Relaxed surfaces of Y2Be2FeSi2O10 (P21/c)

Miller indices refer to the conventional cell with roughly a = 4.8 Å, b = 7.6 Å, c = 10.0 Å, beta = 90.5°. A slab's termination, or an adsorbate's site, needn't be the most stable one. Unless it was free, the lattice is the bulk crystal's, which may come from another functional.

A (011) slab (8 Be, 4 Fe, 40 O, 8 Si and 8 Y atoms, net moment 16 μB), relaxed in r2SCAN:
68
Lattice="4.7469 0 0 0.1197 12.4404 0 0 0 27.7966" pbc="T T F"
O 3.308 10.922 7.843
O 3.24 1.902 8.406
O 1.351 8.866 8.449
Y 4.405 0.135 8.536
Si 2.334 10.084 8.816
O 1.699 3.986 9.288
O 3.891 5.736 9.479
O 1.427 11.305 9.522
Si 2.392 2.544 9.601
Be 2.453 5.312 9.577
Y 4.803 7.751 9.828
O 3.284 9.455 10.041
O 1.286 1.405 10.089
Be 2.145 12.409 10.516
O 1.59 6.204 10.594
O 3.743 12.396 10.569
Fe 0.089 4.482 10.666
O 3.302 2.878 10.953
Fe 4.762 10.716 11.068
O 0.996 9.037 11.533
Be 2.582 9.076 11.483
O 3.325 7.677 11.889
O 1.527 12.047 11.97
Si 2.308 6.423 12.076
Y 4.694 1.451 12.204
O 0.951 3.606 12.279
Be 2.542 3.597 12.266
O 3.189 5.093 12.405
O 3.271 10.099 12.536
Si 2.479 11.408 13.141
O 1.127 6.643 13.152
O 3.251 2.784 13.509
O 3.651 12.401 13.605
Y 4.753 8.642 13.657
Y 4.741 4.936 14.14
O 1.096 1.177 14.192
O 1.496 10.795 14.288
O 3.62 6.936 14.645
Si 2.268 2.17 14.655
O 1.476 3.479 15.261
O 1.558 8.486 15.392
Be 2.205 9.982 15.531
O 3.796 9.972 15.518
Y 4.799 12.128 15.593
Si 2.439 7.155 15.72
O 3.219 1.532 15.827
O 1.422 5.901 15.907
Be 2.164 4.503 16.314
O 3.751 4.541 16.263
Fe 4.732 2.862 16.728
O 1.445 10.701 16.843
Fe 4.658 9.096 17.13
O 1.004 1.183 17.228
O 3.157 7.374 17.202
Be 2.602 1.169 17.281
O 3.461 12.173 17.708
O 1.463 4.123 17.756
Y 4.691 5.828 17.969
Be 2.294 8.267 18.22
Si 2.355 11.034 18.196
O 3.32 2.273 18.274
O 0.856 7.842 18.317
O 3.048 9.592 18.508
Si 2.413 3.494 18.981
Y 0.222 1.003 19.26
O 3.396 4.712 19.347
O 1.507 11.677 19.39
O 1.439 2.656 19.953

A (001) slab (8 Be, 4 Fe, 40 O, 8 Si and 8 Y atoms, net moment 16 μB), relaxed in r2SCAN:
68
Lattice="4.7469 0 0 0 7.5038 0 0 0 34.061" pbc="T T F"
O 2.99 0.705 7.634
O 3.813 4.726 8.045
O 1.616 3.017 8.123
Be 2.367 4.346 8.222
Y 4.524 6.808 8.191
Si 2.228 1.618 8.718
O 1.529 5.415 9.073
O 0.981 0.774 9.357
Fe 0.011 3.687 9.446
O 3.178 2.152 9.98
O 3.504 6.918 10.09
Si 2.362 5.84 10.431
O 3.16 4.536 10.998
O 0.878 3.114 11.192
Be 2.468 3.077 11.159
Y 4.636 0.9 11.37
O 1.317 6.321 11.57
O 3.191 2.561 12.568
Y 4.649 4.574 12.816
Be 2.083 6.845 12.942
O 3.667 6.844 12.948
O 1.383 0.798 13.153
Si 2.18 2.096 13.767
O 1.403 5.901 14.081
O 1.023 3.119 14.221
Fe 4.619 7.483 14.571
O 3.485 4.378 14.822
O 3.076 1.602 15.043
Si 2.334 5.389 15.321
O 3.111 6.685 15.968
O 0.807 0.648 16.205
Be 2.396 0.638 16.189
Y 4.621 2.945 16.234
O 1.326 4.866 16.487
O 3.122 1.114 17.574
Y 4.574 6.697 17.827
Be 2.051 4.39 17.872
O 3.64 4.4 17.856
O 1.337 2.933 18.093
Si 2.114 1.638 18.74
O 1.372 5.354 19.018
O 0.963 0.626 19.239
Fe 4.576 3.731 19.49
O 3.424 6.871 19.84
O 3.045 2.15 19.98
Si 2.267 5.847 20.294
O 3.065 4.55 20.908
O 0.781 3.092 21.113
Be 2.365 3.093 21.119
Y 4.545 0.822 21.245
O 1.257 6.313 21.493
O 3.13 2.569 22.491
Y 4.559 4.652 22.691
Be 1.98 6.829 22.902
O 3.57 6.866 22.869
O 1.288 0.784 23.063
Si 2.086 2.088 23.63
O 0.943 3.166 23.971
O 1.269 5.904 24.081
Fe 4.437 7.439 24.615
O 3.467 4.525 24.704
O 2.919 1.663 24.988
Si 2.22 5.37 25.343
Be 2.081 0.594 25.839
Y 4.67 3.056 25.87
O 2.832 6.769 25.938
O 0.635 0.975 26.016
O 1.457 4.457 26.427

A (010) slab (8 Be, 4 Fe, 40 O, 8 Si and 8 Y atoms, net moment 16 μB), relaxed in r2SCAN:
68
Lattice="4.7469 0 0 0.1197 9.9225 0 0 0 30.8607" pbc="T T F"
O 1.631 5.805 7.883
Si 2.186 4.69 8.848
O 1.625 3.172 8.853
Y 4.75 6.798 9.048
O 3.434 8.46 8.972
O 3.758 4.724 9.198
Be 2.353 1.908 9.341
O 3.817 1.651 9.396
Fe 4.731 9.839 9.743
Be 2.669 8.303 10.327
O 1.432 5.2 10.365
O 1.487 1.284 10.511
O 1.082 8.251 10.467
Y 4.759 3.15 10.635
O 3.454 6.891 11.06
O 3.314 9.38 11.41
Si 2.459 5.728 11.542
Si 2.267 0.709 11.853
O 3.295 4.418 12.008
O 3.257 1.895 12.387
O 1.53 6.286 12.744
Y 4.84 8.191 12.701
O 1.107 0.274 12.883
O 0.979 3.258 12.903
Be 2.562 3.256 12.925
Fe 4.796 4.894 13.586
Be 2.265 6.544 14.213
O 3.85 6.54 14.201
O 3.717 9.579 14.185
Y 4.738 1.633 14.354
O 3.273 3.473 14.378
O 1.544 7.933 14.664
O 1.59 5.396 15.165
Si 2.559 9.091 15.189
O 1.53 0.434 15.696
Si 2.499 4.13 15.672
O 1.485 2.972 16.197
Y 4.798 6.594 16.507
O 3.333 8.435 16.483
Be 2.205 1.583 16.647
O 3.79 1.578 16.66
O 3.657 4.617 16.675
Fe 4.856 9.855 17.275
Be 2.622 8.217 17.936
O 1.167 5.235 17.978
O 1.039 8.22 17.958
O 1.47 1.324 18.116
Y 4.78 3.23 18.159
O 3.317 6.856 18.473
O 3.355 9.38 18.853
Si 2.327 5.67 19.008
Si 2.399 0.767 19.319
O 3.254 4.419 19.451
O 3.394 1.929 19.801
Y 4.819 8.111 20.226
O 1.022 3.29 20.394
O 1.547 6.245 20.35
O 1.373 0.239 20.496
Be 2.609 3.342 20.533
Fe 4.671 4.877 21.118
O 3.876 6.612 21.465
Be 2.412 6.869 21.52
O 3.818 9.685 21.663
Y 4.69 1.837 21.812
O 3.374 3.498 21.888
O 1.685 8.133 22.008
Si 2.246 9.652 22.013
O 1.571 0.844 22.978

A (102) slab (12 Be, 6 Fe, 60 O, 12 Si and 12 Y atoms, net moment 24 μB), relaxed in r2SCAN:
102
Lattice="7.5038 0 0 0 13.8159 0 0 0 25.5277" pbc="T T F"
O 3.002 4.323 7.674
O 0.715 11.469 7.656
Fe 0.313 13.387 8.022
O 0.94 5.995 8.237
O 2.492 13.155 8.184
Be 4.353 4.249 8.329
Be 6.888 11.088 8.339
O 5.402 5.325 8.447
O 6.04 12.418 8.453
Si 1.747 4.659 8.639
O 2.794 10.189 8.564
Si 2.067 11.617 8.654
O 1.054 3.149 8.759
Y 2.746 1.517 8.992
Y 1.036 7.996 8.958
O 6.71 9.883 9.208
O 4.521 2.984 9.286
O 0.525 0.638 9.566
O 3.061 7.594 9.642
Y 6.739 2.545 9.946
Si 5.9 5.756 9.894
Y 4.44 9.301 9.863
Si 5.372 12.705 9.938
O 4.781 0.393 9.982
O 6.474 7.281 9.975
O 2.293 4.972 10.217
O 1.487 11.879 10.215
O 4.313 11.581 10.374
O 6.937 4.677 10.528
Be 3.152 6.334 10.583
Be 0.593 13.223 10.652
O 4.624 5.733 10.971
O 6.631 12.608 11.004
Fe 3.808 3.655 11.084
Fe 7.453 10.481 11.053
O 2.912 1.574 11.205
O 0.812 8.489 11.181
Be 4.388 0.888 11.507
Be 6.858 7.784 11.479
O 0.623 2.616 11.747
O 3.115 9.546 11.714
O 5.356 2.167 11.826
O 5.884 9.091 11.773
O 2.574 6.782 12.098
O 1.16 13.704 12.094
Si 1.621 1.455 12.233
Y 0.903 4.89 12.223
Si 2.122 8.349 12.176
Y 2.88 11.775 12.186
O 6.891 6.708 12.65
O 4.354 13.592 12.656
O 3.139 4.106 12.878
O 0.602 11.038 12.872
Y 4.655 5.924 13.305
Si 5.372 9.359 13.294
Y 6.632 12.855 13.342
Si 5.874 2.465 13.351
O 6.325 4.032 13.43
O 4.912 10.926 13.434
O 1.604 8.647 13.702
O 6.867 1.268 13.813
O 2.132 1.723 13.755
O 4.375 8.199 13.78
Be 3.106 3.03 14.049
Be 0.636 9.927 14.02
O 4.564 2.326 14.347
O 6.664 9.24 14.323
Fe 0.057 7.159 14.443
Fe 3.701 0.334 14.475
O 2.879 12.022 14.523
O 0.872 5.082 14.556
Be 6.904 4.481 14.944
Be 4.345 11.408 14.876
O 3.186 6.138 15
O 0.561 13.049 15.153
O 6.045 5.842 15.311
O 5.239 12.751 15.312
O 1.029 10.421 15.546
O 2.722 3.534 15.552
Si 2.148 5.059 15.634
Y 2.987 8.27 15.581
Si 1.62 11.925 15.59
Y 0.688 1.514 15.665
O 6.813 3.221 15.885
O 4.277 10.177 15.962
O 0.769 7.83 16.241
O 2.958 0.931 16.32
Y 6.498 9.297 16.536
Y 4.788 2.818 16.57
O 4.805 7.665 16.769
Si 5.499 6.155 16.889
Si 5.819 13.014 16.873
O 6.546 0.625 16.963
O 1.65 5.49 17.081
O 2.288 12.212 17.075
Be 0.602 6.565 17.199
Be 3.136 13.542 17.188
O 4.691 4.819 17.291
O 6.244 11.476 17.343
Fe 4.065 11.243 17.506
O 6.754 6.492 17.853
O 4.467 13.161 17.872
